Relaxed structures: Fm-3m Al(100) on I41/amd YSi2(001)

2 cells of Al(100) on 1 of YSi2(001), with [010] along [010]; the film is strained by −0.6% and −0.6% in the plane and +0.8% along its normal. The learned potential PET-MAD placed the film on the substrate, for up to three pairs of terminations. DFT then relaxed up to 6 Å on each side of the interface, with the rest of the substrate held and the rest of the film rigid, and the same atoms of each slab alone.

The slab of I41/amd YSi2(001) alone (8 Si and 4 Y atoms), relaxed in r2SCAN+rVV10:
12
Lattice="3.9527 0 0 0 3.9527 0 0 0 26.88" pbc="T T F"
Si 1.979 3.947 6.977
Y 0.004 1.974 8.073
Si 1.98 3.949 9.265
Si 1.98 1.973 10.514
Y 0 3.951 11.705
Si 1.976 1.976 12.823
Si 0 1.976 14.074
Y 1.976 0.001 15.161
Si 0 1.977 16.368
Si 3.947 0 17.642
Y 1.972 1.977 18.816
Si 3.949 0.001 19.908
